Relaxed structures from a DFT study of these cases:
- a single Ir adatom on Co(0001)
- a 2-atom Ir cluster on Co(0001)
- a 3-atom Ir cluster on Co(0001)
- a 4-atom Ir cluster on Co(0001)
- a 5-atom Ir cluster on Co(0001)
- a 6-atom Ir cluster on Co(0001)

They can include metastable forms and reference structures, such as a clean host or a free molecule. Learned potentials proposed many of the starting structures, and made any amorphous part.

A slab (Co64Ir4, net moment 113.5 μB), relaxed in RPBE with the first 32 atoms held:
68
Lattice="10.0624 0 0 5.0312 8.7143 0 0 0 25.014" pbc="T T F"
Co 0 0 2.042
Co 2.516 0 2.042
Co 5.031 0 2.042
Co 7.547 0 2.042
Co 1.258 2.179 2.042
Co 3.773 2.179 2.042
Co 6.289 2.179 2.042
Co 8.804 2.179 2.042
Co 2.516 4.357 2.042
Co 5.031 4.357 2.042
Co 7.547 4.357 2.042
Co 10.062 4.357 2.042
Co 3.773 6.536 2.042
Co 6.289 6.536 2.042
Co 8.804 6.536 2.042
Co 11.32 6.536 2.042
Co 2.516 1.452 4.087
Co 5.031 1.452 4.087
Co 7.547 1.452 4.087
Co 10.062 1.452 4.087
Co 3.773 3.631 4.087
Co 6.289 3.631 4.087
Co 8.804 3.631 4.087
Co 11.32 3.631 4.087
Co 5.031 5.81 4.087
Co 7.547 5.81 4.087
Co 10.062 5.81 4.087
Co 12.578 5.81 4.087
Co 6.289 7.988 4.087
Co 8.804 7.988 4.087
Co 11.32 7.988 4.087
Co 13.836 7.988 4.087
Co 2.51 0.004 6.127
Co 7.554 0.004 6.127
Co 10.062 4.351 6.127
Co 5.032 0.005 6.156
Co 1.274 2.188 6.17
Co 3.775 2.195 6.177
Co 6.289 2.195 6.177
Co 8.789 2.189 6.17
Co 2.53 4.35 6.177
Co 5.032 4.358 6.228
Co 7.533 4.351 6.177
Co 3.788 6.527 6.177
Co 6.276 6.527 6.177
Co 8.801 6.534 6.156
Co 11.325 6.534 6.156
Co 5.032 8.696 6.169
Co 5.032 1.451 8.132
Co 10.063 1.453 8.108
Co 7.548 5.81 8.132
Co 10.063 5.839 8.108
Co 12.577 5.811 8.132
Co 8.831 7.974 8.108
Co 11.295 7.974 8.108
Co 2.584 1.39 8.17
Co 7.478 1.39 8.17
Co 3.755 3.621 8.21
Co 6.307 3.62 8.21
Co 8.824 3.723 8.171
Co 11.301 3.722 8.17
Co 5.031 5.831 8.211
Co 6.378 7.96 8.171
Co 13.748 7.96 8.17
Ir 1.399 2.26 10.044
Ir 8.664 2.26 10.043
Ir 5.032 8.552 10.042
Ir 10.061 1.452 11.923

A slab (Co64Ir4, net moment 114.8 μB), relaxed in RPBE with the first 32 atoms held:
68
Lattice="10.0624 0 0 5.0312 8.7143 0 0 0 25.014" pbc="T T F"
Co 0 0 2.042
Co 2.516 0 2.042
Co 5.031 0 2.042
Co 7.547 0 2.042
Co 1.258 2.179 2.042
Co 3.773 2.179 2.042
Co 6.289 2.179 2.042
Co 8.804 2.179 2.042
Co 2.516 4.357 2.042
Co 5.031 4.357 2.042
Co 7.547 4.357 2.042
Co 10.062 4.357 2.042
Co 3.773 6.536 2.042
Co 6.289 6.536 2.042
Co 8.804 6.536 2.042
Co 11.32 6.536 2.042
Co 2.516 1.452 4.087
Co 5.031 1.452 4.087
Co 7.547 1.452 4.087
Co 10.062 1.452 4.087
Co 3.773 3.631 4.087
Co 6.289 3.631 4.087
Co 8.804 3.631 4.087
Co 11.32 3.631 4.087
Co 5.031 5.81 4.087
Co 7.547 5.81 4.087
Co 10.062 5.81 4.087
Co 12.578 5.81 4.087
Co 6.289 7.988 4.087
Co 8.804 7.988 4.087
Co 11.32 7.988 4.087
Co 13.836 7.988 4.087
Co 2.521 0.012 6.142
Co 8.799 6.544 6.146
Co 5.04 0.009 6.157
Co 7.566 0.005 6.172
Co 1.279 2.183 6.164
Co 3.768 2.186 6.179
Co 6.285 2.187 6.168
Co 8.795 2.19 6.177
Co 2.535 4.356 6.152
Co 5.031 4.35 6.176
Co 7.528 4.351 6.181
Co 10.067 4.355 6.153
Co 6.281 6.518 6.154
Co 11.325 6.539 6.151
Co 13.838 6.548 6.158
Co 5.026 8.693 6.151
Co 10.081 1.404 8.1
Co 5.028 1.452 8.133
Co 10.078 5.848 8.121
Co 12.566 5.809 8.116
Co 6.371 7.959 8.123
Co 8.83 7.987 8.116
Co 11.322 7.987 8.117
Co 2.563 1.413 8.226
Co 7.467 1.409 8.188
Co 3.752 3.613 8.178
Co 6.242 3.64 8.195
Co 11.347 3.702 8.163
Co 4.968 5.782 8.176
Co 7.569 5.838 8.169
Ir 8.793 3.707 8.333
Co 13.806 7.955 8.259
Co 6.185 6.383 10.001
Ir 11.341 2.296 10.098
Ir 5.256 8.632 10.14
Ir 8.734 1.982 10.185

A slab (Co64Ir4, net moment 121.2 μB), relaxed in r2SCAN+rVV10 with the first 32 atoms held:
68
Lattice="9.8556 0 0 4.9278 8.5352 0 0 0 24.5" pbc="T T F"
Co 0 0 2
Co 2.464 0 2
Co 4.928 0 2
Co 7.392 0 2
Co 1.232 2.134 2
Co 3.695 2.134 2
Co 6.16 2.134 2
Co 8.623 2.134 2
Co 2.464 4.268 2
Co 4.928 4.268 2
Co 7.392 4.268 2
Co 9.855 4.268 2
Co 3.695 6.402 2
Co 6.16 6.402 2
Co 8.623 6.402 2
Co 11.087 6.402 2
Co 2.464 1.422 4.003
Co 4.928 1.422 4.003
Co 7.392 1.422 4.003
Co 9.855 1.422 4.003
Co 3.695 3.556 4.003
Co 6.16 3.556 4.003
Co 8.623 3.556 4.003
Co 11.087 3.556 4.003
Co 4.928 5.691 4.003
Co 7.392 5.691 4.003
Co 9.855 5.691 4.003
Co 12.32 5.691 4.003
Co 6.16 7.824 4.003
Co 8.623 7.824 4.003
Co 11.087 7.824 4.003
Co 13.552 7.824 4.003
Co 1.245 2.127 6.011
Co 8.612 2.142 6.027
Co 2.501 4.289 6.048
Co 9.844 4.274 6.027
Co 4.929 8.493 6.048
Co 7.406 0.001 6.076
Co 3.697 2.139 6.088
Co 6.161 2.134 6.074
Co 4.927 4.267 6.083
Co 7.37 4.281 6.06
Co 6.161 6.403 6.083
Co 8.624 6.401 6.075
Co 11.094 6.39 6.076
Co 13.548 6.404 6.095
Co 7.388 8.533 6.088
Co 9.863 8.531 6.064
Co 9.874 1.38 7.885
Co 11.134 3.562 7.885
Co 4.946 1.41 8.008
Co 6.158 3.551 8.014
Co 8.599 3.571 7.983
Co 4.934 5.687 8.016
Co 7.396 5.695 8.015
Co 12.328 5.689 8.049
Co 8.644 7.816 8.008
Co 11.104 7.815 7.993
Co 13.557 7.818 8.049
Co 2.517 1.393 8.107
Co 7.367 1.41 8.056
Co 3.72 3.539 8.127
Co 9.854 5.719 8.056
Co 6.188 7.812 8.127
Ir 1.001 0.836 10.019
Ir 8.729 2.074 9.965
Ir 2.241 2.984 10.019
Ir 9.961 4.208 9.965

A slab (Co64Ir4, net moment 121.6 μB), relaxed in r2SCAN+rVV10 with the first 32 atoms held:
68
Lattice="9.8556 0 0 4.9278 8.5352 0 0 0 24.5" pbc="T T F"
Co 0 0 2
Co 2.464 0 2
Co 4.928 0 2
Co 7.392 0 2
Co 1.232 2.134 2
Co 3.695 2.134 2
Co 6.16 2.134 2
Co 8.623 2.134 2
Co 2.464 4.268 2
Co 4.928 4.268 2
Co 7.392 4.268 2
Co 9.855 4.268 2
Co 3.695 6.402 2
Co 6.16 6.402 2
Co 8.623 6.402 2
Co 11.087 6.402 2
Co 2.464 1.422 4.003
Co 4.928 1.422 4.003
Co 7.392 1.422 4.003
Co 9.855 1.422 4.003
Co 3.695 3.556 4.003
Co 6.16 3.556 4.003
Co 8.623 3.556 4.003
Co 11.087 3.556 4.003
Co 4.928 5.691 4.003
Co 7.392 5.691 4.003
Co 9.855 5.691 4.003
Co 12.32 5.691 4.003
Co 6.16 7.824 4.003
Co 8.623 7.824 4.003
Co 11.087 7.824 4.003
Co 13.552 7.824 4.003
Co 9.855 4.279 5.99
Co 7.401 8.529 5.99
Co 12.31 8.529 5.99
Co 4.928 0.017 6.054
Co 9.856 0.011 6.087
Co 8.633 2.128 6.085
Co 11.078 2.128 6.085
Co 3.699 2.165 6.079
Co 6.157 2.165 6.078
Co 2.493 4.255 6.078
Co 7.363 4.255 6.078
Co 3.721 6.383 6.079
Co 6.134 6.384 6.079
Co 8.609 6.393 6.054
Co 11.102 6.393 6.054
Co 4.928 4.267 6.201
Co 2.524 1.336 7.958
Co 7.331 1.336 7.958
Co 4.928 1.433 8.009
Co 8.668 3.652 7.958
Co 11.044 3.652 7.958
Co 7.383 5.685 8.008
Co 9.856 5.734 7.965
Co 12.329 5.685 8.008
Co 6.264 7.814 7.96
Co 8.662 7.802 7.965
Co 11.049 7.802 7.965
Co 13.447 7.814 7.96
Co 9.855 1.425 8.15
Co 3.67 3.541 8.196
Co 6.185 3.541 8.196
Co 4.928 5.72 8.193
Ir 1.673 2.389 9.832
Ir 8.181 2.389 9.832
Ir 4.928 8.038 9.834
Ir 9.855 1.432 11.362

A slab (Co64Ir5, net moment 115.2 μB), relaxed in RPBE with the first 32 atoms held:
69
Lattice="10.0624 0 0 5.0312 8.7143 0 0 0 25.014" pbc="T T F"
Co 0 0 2.042
Co 2.516 0 2.042
Co 5.031 0 2.042
Co 7.547 0 2.042
Co 1.258 2.179 2.042
Co 3.773 2.179 2.042
Co 6.289 2.179 2.042
Co 8.804 2.179 2.042
Co 2.516 4.357 2.042
Co 5.031 4.357 2.042
Co 7.547 4.357 2.042
Co 10.062 4.357 2.042
Co 3.773 6.536 2.042
Co 6.289 6.536 2.042
Co 8.804 6.536 2.042
Co 11.32 6.536 2.042
Co 2.516 1.452 4.087
Co 5.031 1.452 4.087
Co 7.547 1.452 4.087
Co 10.062 1.452 4.087
Co 3.773 3.631 4.087
Co 6.289 3.631 4.087
Co 8.804 3.631 4.087
Co 11.32 3.631 4.087
Co 5.031 5.81 4.087
Co 7.547 5.81 4.087
Co 10.062 5.81 4.087
Co 12.578 5.81 4.087
Co 6.289 7.988 4.087
Co 8.804 7.988 4.087
Co 11.32 7.988 4.087
Co 13.836 7.988 4.087
Co 2.496 0.013 6.131
Co 3.756 2.191 6.126
Co 6.309 2.194 6.136
Co 10.064 8.707 6.107
Co 0.005 0.002 6.175
Co 7.547 0.009 6.172
Co 8.803 2.183 6.176
Co 11.309 2.188 6.167
Co 5.043 4.354 6.194
Co 7.545 4.37 6.189
Co 10.063 4.364 6.176
Co 12.576 4.366 6.165
Co 3.778 6.533 6.167
Co 6.302 6.535 6.194
Co 8.8 6.507 6.163
Co 11.315 6.534 6.178
Co 5.071 1.443 8.018
Co 8.806 7.955 8.046
Co 10.059 1.449 8.146
Co 8.83 3.628 8.137
Co 11.317 3.636 8.129
Co 12.585 5.814 8.145
Co 13.854 7.986 8.14
Co 7.578 1.434 8.22
Co 2.495 1.467 8.168
Co 6.382 3.6 8.231
Co 3.728 3.652 8.192
Co 7.546 5.801 8.22
Co 10.079 5.797 8.239
Co 5.02 5.857 8.202
Co 6.267 7.98 8.217
Co 11.349 7.973 8.193
Ir 5.127 4.331 10.113
Ir 6.06 0.842 10.179
Ir 3.93 2.092 10.168
Ir 9.858 7.405 10.176
Ir 7.696 8.631 10.192

A slab (Co64Ir5, net moment 115.2 μB), relaxed in RPBE with the first 32 atoms held:
69
Lattice="10.0624 0 0 5.0312 8.7143 0 0 0 25.014" pbc="T T F"
Co 0 0 2.042
Co 2.516 0 2.042
Co 5.031 0 2.042
Co 7.547 0 2.042
Co 1.258 2.179 2.042
Co 3.773 2.179 2.042
Co 6.289 2.179 2.042
Co 8.804 2.179 2.042
Co 2.516 4.357 2.042
Co 5.031 4.357 2.042
Co 7.547 4.357 2.042
Co 10.062 4.357 2.042
Co 3.773 6.536 2.042
Co 6.289 6.536 2.042
Co 8.804 6.536 2.042
Co 11.32 6.536 2.042
Co 2.516 1.452 4.087
Co 5.031 1.452 4.087
Co 7.547 1.452 4.087
Co 10.062 1.452 4.087
Co 3.773 3.631 4.087
Co 6.289 3.631 4.087
Co 8.804 3.631 4.087
Co 11.32 3.631 4.087
Co 5.031 5.81 4.087
Co 7.547 5.81 4.087
Co 10.062 5.81 4.087
Co 12.578 5.81 4.087
Co 6.289 7.988 4.087
Co 8.804 7.988 4.087
Co 11.32 7.988 4.087
Co 13.836 7.988 4.087
Co 2.511 4.343 6.132
Co 5.035 4.334 6.123
Co 7.535 4.354 6.145
Co 6.322 6.54 6.148
Co 13.832 6.545 6.105
Co 2.517 -0.001 6.187
Co 1.262 2.182 6.168
Co 3.771 2.162 6.162
Co 6.285 2.172 6.17
Co 8.804 2.176 6.156
Co 10.068 4.372 6.179
Co 8.801 6.54 6.22
Co 11.285 6.551 6.154
Co 5.032 8.708 6.157
Co 10.061 8.71 6.168
Co 12.571 8.711 6.182
Co 5.034 5.849 8.015
Co 12.547 5.862 8.04
Co 2.512 1.471 8.148
Co 5.037 1.454 8.144
Co 7.544 1.471 8.136
Co 10.062 1.473 8.122
Co 3.774 3.611 8.136
Co 8.818 3.625 8.119
Co 6.299 3.613 8.194
Co 11.291 3.624 8.213
Co 7.587 5.72 8.234
Co 10.062 5.821 8.224
Co 6.278 8.04 8.231
Co 8.819 8.036 8.231
Co 11.314 8.023 8.239
Co 13.832 8.027 8.219
Ir 5.017 4.526 10.131
Ir 12.588 4.515 10.13
Ir 7.565 7.125 10.146
Ir 5.034 6.992 10.203
Ir 12.583 6.992 10.224

A slab (Co64Ir5, net moment 113.2 μB), relaxed in RPBE with the first 32 atoms held:
69
Lattice="10.0624 0 0 5.0312 8.7143 0 0 0 25.014" pbc="T T F"
Co 0 0 2.042
Co 2.516 0 2.042
Co 5.031 0 2.042
Co 7.547 0 2.042
Co 1.258 2.179 2.042
Co 3.773 2.179 2.042
Co 6.289 2.179 2.042
Co 8.804 2.179 2.042
Co 2.516 4.357 2.042
Co 5.031 4.357 2.042
Co 7.547 4.357 2.042
Co 10.062 4.357 2.042
Co 3.773 6.536 2.042
Co 6.289 6.536 2.042
Co 8.804 6.536 2.042
Co 11.32 6.536 2.042
Co 2.516 1.452 4.087
Co 5.031 1.452 4.087
Co 7.547 1.452 4.087
Co 10.062 1.452 4.087
Co 3.773 3.631 4.087
Co 6.289 3.631 4.087
Co 8.804 3.631 4.087
Co 11.32 3.631 4.087
Co 5.031 5.81 4.087
Co 7.547 5.81 4.087
Co 10.062 5.81 4.087
Co 12.578 5.81 4.087
Co 6.289 7.988 4.087
Co 8.804 7.988 4.087
Co 11.32 7.988 4.087
Co 13.836 7.988 4.087
Co 7.522 0.011 6.128
Co 8.783 2.197 6.128
Co 5.041 8.71 6.109
Co 2.517 0.012 6.178
Co 5.031 0.005 6.172
Co 1.293 2.197 6.152
Co 3.773 2.185 6.18
Co 6.271 2.19 6.164
Co 10.068 4.347 6.184
Co 5.027 4.355 6.18
Co 7.543 4.357 6.173
Co 12.573 4.361 6.209
Co 3.776 6.497 6.152
Co 6.281 6.53 6.178
Co 8.81 6.534 6.165
Co 11.333 6.537 6.184
Co 10.11 1.473 8.011
Co 13.843 7.938 8.011
Co 7.509 1.475 8.136
Co 7.558 5.806 8.141
Co 10.072 5.804 8.139
Co 8.814 7.982 8.141
Co 5.029 1.445 8.15
Co 3.781 3.628 8.156
Co 6.295 3.638 8.15
Co 11.324 3.627 8.203
Co 8.797 3.681 8.215
Co 12.584 5.809 8.204
Co 6.326 7.967 8.195
Co 11.273 7.971 8.214
Co 2.561 1.447 8.252
Co 5.059 5.774 8.252
Ir 8.939 2.104 10.114
Ir 12.709 8.635 10.114
Ir 1.039 0.854 10.16
Ir 4.811 7.388 10.16
Ir 9.365 0.403 12.043

A slab (Co64Ir5, net moment 116 μB), relaxed in RPBE with the first 32 atoms held:
69
Lattice="10.0624 0 0 5.0312 8.7143 0 0 0 25.014" pbc="T T F"
Co 0 0 2.042
Co 2.516 0 2.042
Co 5.031 0 2.042
Co 7.547 0 2.042
Co 1.258 2.179 2.042
Co 3.773 2.179 2.042
Co 6.289 2.179 2.042
Co 8.804 2.179 2.042
Co 2.516 4.357 2.042
Co 5.031 4.357 2.042
Co 7.547 4.357 2.042
Co 10.062 4.357 2.042
Co 3.773 6.536 2.042
Co 6.289 6.536 2.042
Co 8.804 6.536 2.042
Co 11.32 6.536 2.042
Co 2.516 1.452 4.087
Co 5.031 1.452 4.087
Co 7.547 1.452 4.087
Co 10.062 1.452 4.087
Co 3.773 3.631 4.087
Co 6.289 3.631 4.087
Co 8.804 3.631 4.087
Co 11.32 3.631 4.087
Co 5.031 5.81 4.087
Co 7.547 5.81 4.087
Co 10.062 5.81 4.087
Co 12.578 5.81 4.087
Co 6.289 7.988 4.087
Co 8.804 7.988 4.087
Co 11.32 7.988 4.087
Co 13.836 7.988 4.087
Co 2.538 0.015 6.135
Co 10.065 0.013 6.138
Co 6.274 2.146 6.087
Co 5.016 4.341 6.093
Co 10.082 4.368 6.145
Co 13.792 6.538 6.09
Co 12.556 8.712 6.148
Co 3.782 2.191 6.189
Co 8.816 2.176 6.18
Co 11.311 2.17 6.17
Co 2.535 4.346 6.156
Co 7.567 4.377 6.175
Co 6.323 6.541 6.167
Co 8.789 6.524 6.232
Co 11.304 6.543 6.205
Co 10.06 8.7 6.178
Co 6.304 3.545 8.02
Co 4.952 5.854 7.986
Co 5.021 1.436 8.139
Co 2.536 1.482 8.131
Co 7.517 1.493 8.135
Co 11.349 3.633 8.127
Co 13.847 8.004 8.12
Co 6.327 8.088 8.13
Co 8.902 3.639 8.182
Co 10.048 5.815 8.202
Co 12.546 5.76 8.181
Co 8.803 7.988 8.165
Co 10.075 1.474 8.338
Co 3.814 3.645 8.278
Co 11.323 7.992 8.267
Ir 7.484 5.795 8.575
Co 7.528 3.101 10.007
Ir 5.484 4.599 10.067
Ir 5.204 7.135 10.098
Ir 8.581 0.733 10.174
Ir 12.708 7.074 10.208

A slab (Co64Ir5, net moment 122.2 μB), relaxed in r2SCAN+rVV10 with the first 32 atoms held:
69
Lattice="9.8556 0 0 4.9278 8.5352 0 0 0 24.5" pbc="T T F"
Co 0 0 2
Co 2.464 0 2
Co 4.928 0 2
Co 7.392 0 2
Co 1.232 2.134 2
Co 3.695 2.134 2
Co 6.16 2.134 2
Co 8.623 2.134 2
Co 2.464 4.268 2
Co 4.928 4.268 2
Co 7.392 4.268 2
Co 9.855 4.268 2
Co 3.695 6.402 2
Co 6.16 6.402 2
Co 8.623 6.402 2
Co 11.087 6.402 2
Co 2.464 1.422 4.003
Co 4.928 1.422 4.003
Co 7.392 1.422 4.003
Co 9.855 1.422 4.003
Co 3.695 3.556 4.003
Co 6.16 3.556 4.003
Co 8.623 3.556 4.003
Co 11.087 3.556 4.003
Co 4.928 5.691 4.003
Co 7.392 5.691 4.003
Co 9.855 5.691 4.003
Co 12.32 5.691 4.003
Co 6.16 7.824 4.003
Co 8.623 7.824 4.003
Co 11.087 7.824 4.003
Co 13.552 7.824 4.003
Co 2.448 0.012 6.026
Co 3.681 2.146 6.02
Co 6.189 2.15 6.019
Co 9.865 8.525 6.011
Co 7.386 0.005 6.083
Co 8.618 2.137 6.078
Co 11.068 2.144 6.058
Co 4.942 4.26 6.099
Co 7.396 4.284 6.08
Co 9.859 4.274 6.071
Co 12.319 4.278 6.061
Co 3.705 6.398 6.055
Co 6.182 6.396 6.083
Co 8.622 6.362 6.06
Co 11.083 6.404 6.091
Co 4.927 8.532 6.068
Co 4.971 1.432 7.866
Co 8.633 7.785 7.888
Co 2.44 1.432 8.001
Co 9.855 1.414 8.01
Co 8.658 3.554 8.001
Co 11.088 3.554 7.989
Co 4.913 5.736 8.048
Co 12.332 5.69 8.005
Co 6.128 7.81 8.048
Co 13.564 7.824 8.006
Co 7.43 1.388 8.115
Co 6.27 3.513 8.065
Co 3.655 3.591 8.055
Co 7.386 5.687 8.123
Co 9.88 5.677 8.121
Co 11.133 7.796 8.114
Ir 5.084 4.241 9.92
Ir 5.911 0.869 10.01
Ir 3.773 2.059 9.995
Ir 9.626 7.234 10.01
Ir 7.47 8.429 9.996

A slab (Co64Ir5, net moment 120.3 μB), relaxed in r2SCAN+rVV10 with the first 32 atoms held:
69
Lattice="9.8556 0 0 4.9278 8.5352 0 0 0 24.5" pbc="T T F"
Co 0 0 2
Co 2.464 0 2
Co 4.928 0 2
Co 7.392 0 2
Co 1.232 2.134 2
Co 3.695 2.134 2
Co 6.16 2.134 2
Co 8.623 2.134 2
Co 2.464 4.268 2
Co 4.928 4.268 2
Co 7.392 4.268 2
Co 9.855 4.268 2
Co 3.695 6.402 2
Co 6.16 6.402 2
Co 8.623 6.402 2
Co 11.087 6.402 2
Co 2.464 1.422 4.003
Co 4.928 1.422 4.003
Co 7.392 1.422 4.003
Co 9.855 1.422 4.003
Co 3.695 3.556 4.003
Co 6.16 3.556 4.003
Co 8.623 3.556 4.003
Co 11.087 3.556 4.003
Co 4.928 5.691 4.003
Co 7.392 5.691 4.003
Co 9.855 5.691 4.003
Co 12.32 5.691 4.003
Co 6.16 7.824 4.003
Co 8.623 7.824 4.003
Co 11.087 7.824 4.003
Co 13.552 7.824 4.003
Co 7.377 0.004 6.03
Co 8.613 2.145 6.03
Co 1.272 2.152 6.048
Co 3.7 6.357 6.049
Co 4.942 8.527 6.018
Co 2.463 0.009 6.085
Co 4.925 0.003 6.067
Co 3.7 2.138 6.08
Co 6.136 2.148 6.051
Co 4.926 4.262 6.08
Co 7.388 4.269 6.067
Co 9.868 4.255 6.074
Co 12.313 4.271 6.111
Co 6.152 6.398 6.085
Co 8.634 6.396 6.065
Co 11.105 6.397 6.074
Co 9.906 1.442 7.891
Co 13.56 7.771 7.891
Co 4.941 1.408 8.014
Co 7.356 1.444 7.98
Co 3.713 3.547 8.018
Co 6.179 3.552 8.014
Co 8.616 3.612 8.044
Co 7.4 5.693 8.008
Co 9.872 5.681 7.994
Co 8.626 7.815 8.008
Co 11.035 7.803 8.044
Co 2.517 1.416 8.112
Co 11.091 3.546 8.071
Co 4.96 5.648 8.112
Co 12.331 5.693 8.071
Co 6.202 7.8 8.104
Ir 8.723 2.097 9.944
Ir 12.401 8.468 9.944
Ir 1.038 0.857 10.011
Ir 4.705 7.208 10.011
Ir 9.159 0.403 11.839

A slab (Co64Ir6, net moment 115 μB), relaxed in RPBE with the first 32 atoms held:
70
Lattice="10.0624 0 0 5.0312 8.7143 0 0 0 25.014" pbc="T T F"
Co 0 0 2.042
Co 2.516 0 2.042
Co 5.031 0 2.042
Co 7.547 0 2.042
Co 1.258 2.179 2.042
Co 3.773 2.179 2.042
Co 6.289 2.179 2.042
Co 8.804 2.179 2.042
Co 2.516 4.357 2.042
Co 5.031 4.357 2.042
Co 7.547 4.357 2.042
Co 10.062 4.357 2.042
Co 3.773 6.536 2.042
Co 6.289 6.536 2.042
Co 8.804 6.536 2.042
Co 11.32 6.536 2.042
Co 2.516 1.452 4.087
Co 5.031 1.452 4.087
Co 7.547 1.452 4.087
Co 10.062 1.452 4.087
Co 3.773 3.631 4.087
Co 6.289 3.631 4.087
Co 8.804 3.631 4.087
Co 11.32 3.631 4.087
Co 5.031 5.81 4.087
Co 7.547 5.81 4.087
Co 10.062 5.81 4.087
Co 12.578 5.81 4.087
Co 6.289 7.988 4.087
Co 8.804 7.988 4.087
Co 11.32 7.988 4.087
Co 13.836 7.988 4.087
Co 5.03 4.343 6.139
Co 7.548 4.333 6.122
Co 10.066 4.343 6.139
Co 6.279 6.545 6.112
Co 8.817 6.545 6.113
Co 3.778 2.182 6.172
Co 6.287 2.164 6.166
Co 8.809 2.164 6.166
Co 11.318 2.182 6.172
Co 12.579 4.368 6.192
Co 11.346 6.549 6.164
Co 13.812 6.549 6.164
Co 7.548 8.712 6.165
Co 10.069 8.712 6.191
Co 12.579 8.71 6.18
Co 15.089 8.712 6.191
Co 7.548 5.848 8.011
Co 7.548 1.448 8.137
Co 2.517 1.476 8.136
Co 4.996 5.846 8.07
Co 10.099 5.846 8.07
Co 5.029 1.466 8.157
Co 10.066 1.466 8.158
Co 3.75 3.62 8.222
Co 6.29 3.61 8.168
Co 8.806 3.61 8.168
Co 11.345 3.621 8.221
Co 12.579 5.82 8.211
Co 6.285 8.024 8.22
Co 8.811 8.024 8.22
Co 11.322 8.021 8.246
Co 13.835 8.021 8.246
Ir 5.034 4.518 10.191
Ir 7.548 4.524 10.157
Ir 10.061 4.518 10.191
Ir 5.044 7.007 10.234
Ir 7.548 7.002 10.205
Ir 10.052 7.007 10.234

A slab (Co64Ir6, net moment 116 μB), relaxed in RPBE with the first 32 atoms held:
70
Lattice="10.0624 0 0 5.0312 8.7143 0 0 0 25.014" pbc="T T F"
Co 0 0 2.042
Co 2.516 0 2.042
Co 5.031 0 2.042
Co 7.547 0 2.042
Co 1.258 2.179 2.042
Co 3.773 2.179 2.042
Co 6.289 2.179 2.042
Co 8.804 2.179 2.042
Co 2.516 4.357 2.042
Co 5.031 4.357 2.042
Co 7.547 4.357 2.042
Co 10.062 4.357 2.042
Co 3.773 6.536 2.042
Co 6.289 6.536 2.042
Co 8.804 6.536 2.042
Co 11.32 6.536 2.042
Co 2.516 1.452 4.087
Co 5.031 1.452 4.087
Co 7.547 1.452 4.087
Co 10.062 1.452 4.087
Co 3.773 3.631 4.087
Co 6.289 3.631 4.087
Co 8.804 3.631 4.087
Co 11.32 3.631 4.087
Co 5.031 5.81 4.087
Co 7.547 5.81 4.087
Co 10.062 5.81 4.087
Co 12.578 5.81 4.087
Co 6.289 7.988 4.087
Co 8.804 7.988 4.087
Co 11.32 7.988 4.087
Co 13.836 7.988 4.087
Co 3.779 2.182 6.165
Co 6.29 2.174 6.155
Co 8.8 2.182 6.165
Co 11.321 2.189 6.157
Co 5.027 4.36 6.155
Co 7.552 4.36 6.155
Co 10.07 4.358 6.162
Co 12.572 4.358 6.162
Co 6.29 6.53 6.165
Co 8.809 6.541 6.162
Co 11.321 6.536 6.169
Co 13.832 6.541 6.162
Co 7.556 8.71 6.158
Co 10.06 8.708 6.162
Co 12.581 8.708 6.162
Co 15.086 8.71 6.158
Co 6.289 3.631 8.14
Co 10.074 5.816 8.127
Co 12.568 5.816 8.127
Co 11.321 7.976 8.127
Co 2.474 1.429 8.161
Co 5.023 1.381 8.19
Co 7.556 1.381 8.19
Co 10.105 1.429 8.161
Co 11.32 3.619 8.156
Co 3.707 3.659 8.19
Co 8.871 3.66 8.19
Co 4.974 5.853 8.19
Co 7.605 5.853 8.19
Co 6.29 8.037 8.162
Co 8.794 7.995 8.156
Co 13.847 7.995 8.155
Ir 3.712 2.143 10.171
Ir 6.289 2.119 10.211
Ir 8.867 2.143 10.171
Ir 4.98 4.387 10.211
Ir 7.597 4.386 10.211
Ir 6.29 6.608 10.172

A slab (Co64Ir6, net moment 115.1 μB), relaxed in RPBE with the first 32 atoms held:
70
Lattice="10.0624 0 0 5.0312 8.7143 0 0 0 25.014" pbc="T T F"
Co 0 0 2.042
Co 2.516 0 2.042
Co 5.031 0 2.042
Co 7.547 0 2.042
Co 1.258 2.179 2.042
Co 3.773 2.179 2.042
Co 6.289 2.179 2.042
Co 8.804 2.179 2.042
Co 2.516 4.357 2.042
Co 5.031 4.357 2.042
Co 7.547 4.357 2.042
Co 10.062 4.357 2.042
Co 3.773 6.536 2.042
Co 6.289 6.536 2.042
Co 8.804 6.536 2.042
Co 11.32 6.536 2.042
Co 2.516 1.452 4.087
Co 5.031 1.452 4.087
Co 7.547 1.452 4.087
Co 10.062 1.452 4.087
Co 3.773 3.631 4.087
Co 6.289 3.631 4.087
Co 8.804 3.631 4.087
Co 11.32 3.631 4.087
Co 5.031 5.81 4.087
Co 7.547 5.81 4.087
Co 10.062 5.81 4.087
Co 12.578 5.81 4.087
Co 6.289 7.988 4.087
Co 8.804 7.988 4.087
Co 11.32 7.988 4.087
Co 13.836 7.988 4.087
Co 4.993 0.017 6.138
Co 7.575 0.022 6.123
Co 10.058 4.323 6.122
Co 5.033 4.356 6.12
Co 11.329 6.532 6.104
Co 8.772 6.562 6.139
Co 0.02 0.001 6.171
Co 2.515 0.002 6.22
Co 1.268 2.163 6.171
Co 3.766 2.18 6.187
Co 6.296 2.168 6.18
Co 8.812 2.175 6.184
Co 2.522 4.358 6.182
Co 7.56 4.359 6.18
Co 3.777 6.531 6.181
Co 6.285 6.543 6.187
Co 9.986 5.791 7.999
Co 11.296 8.064 8.001
Co 6.304 3.624 8.134
Co 2.522 1.465 8.195
Co 5.027 1.464 8.184
Co 7.556 1.499 8.249
Co 10.059 1.456 8.153
Co 3.84 3.624 8.176
Co 8.769 3.6 8.248
Co 11.301 3.584 8.162
Co 5.073 5.756 8.172
Co 7.536 5.809 8.186
Co 12.52 5.846 8.198
Co 6.282 7.978 8.197
Co 13.869 8.031 8.161
Co 8.805 7.989 8.274
Ir 10.519 6.995 10.021
Ir 3.911 6.543 10.149
Ir 2.572 4.245 10.15
Ir 10.099 4.522 10.161
Ir 12.454 8.593 10.16
Ir 12.074 6.113 11.77
